Relaxed crystal structures

KU2Se6 (Immm), relaxed in PBE:
{"group": "Immm", "cell": {"a": 4.055, "b": 5.539, "c": 22.131}, "sites": [["K", "2a", 0, 0, 0], ["U", "4j", 0.5, 0, 0.3191], ["Se", "4i", 0, 0, 0.2264], ["Se", "8l", 0, 0.2468, 0.3922]]}

CsU2Se6 (Immm), relaxed in PBE:
{"group": "Immm", "cell": {"a": 4.081, "b": 5.542, "c": 23.517}, "sites": [["Cs", "2a", 0, 0, 0], ["U", "4j", 0.5, 0, 0.3148], ["Se", "4i", 0, 0, 0.228], ["Se", "8l", 0, 0.2465, 0.3833]]}

CsU2Te6 (Immm), relaxed in PBE:
{"group": "Immm", "cell": {"a": 4.323, "b": 6.116, "c": 25.245}, "sites": [["Cs", "2a", 0, 0, 0], ["U", "4j", 0.5, 0, 0.3154], ["Te", "4i", 0, 0, 0.2267], ["Te", "8l", 0, 0.2463, 0.3852]]}

BaU2Te6 (Immm), relaxed in PBE:
{"group": "Immm", "cell": {"a": 4.341, "b": 6.235, "c": 22.934}, "sites": [["Ba", "2a", 0, 0, 0], ["U", "4j", 0.5, 0, 0.3222], ["Te", "4i", 0, 0, 0.2252], ["Te", "8l", 0, 0.2484, 0.3989]]}

LaU2Te6 (Immm), relaxed in PBE:
{"group": "Immm", "cell": {"a": 4.209, "b": 6.315, "c": 21.885}, "sites": [["La", "2a", 0, 0, 0], ["U", "4j", 0.5, 0, 0.326], ["Te", "4i", 0, 0, 0.2227], ["Te", "8l", 0, 0.2492, 0.4078]]}

Y2UTe6 (Immm), relaxed in PBE:
{"group": "Immm", "cell": {"a": 4.158, "b": 6.209, "c": 22.095}, "sites": [["U", "2a", 0, 0, 0], ["Y", "4j", 0.5, 0, 0.3213], ["Te", "4i", 0, 0, 0.2229], ["Te", "8l", 0, 0.2477, 0.4133]]}

U3Sb4Te2 (Immm), relaxed in PBE:
{"group": "Immm", "cell": {"a": 4.141, "b": 6.201, "c": 20.685}, "sites": [["U", "2a", 0, 0, 0], ["U", "4j", 0.5, 0, 0.3282], ["Te", "4i", 0, 0, 0.2174], ["Sb", "8l", 0, 0.2417, 0.4151]]}

Th2UTe6 (Immm), relaxed in PBE:
{"group": "Immm", "cell": {"a": 4.174, "b": 6.485, "c": 21.674}, "sites": [["U", "2a", 0, 0, 0], ["Th", "4j", 0.5, 0, 0.3301], ["Te", "4i", 0, 0, 0.2215], ["Te", "8l", 0, 0.2511, 0.4141]]}
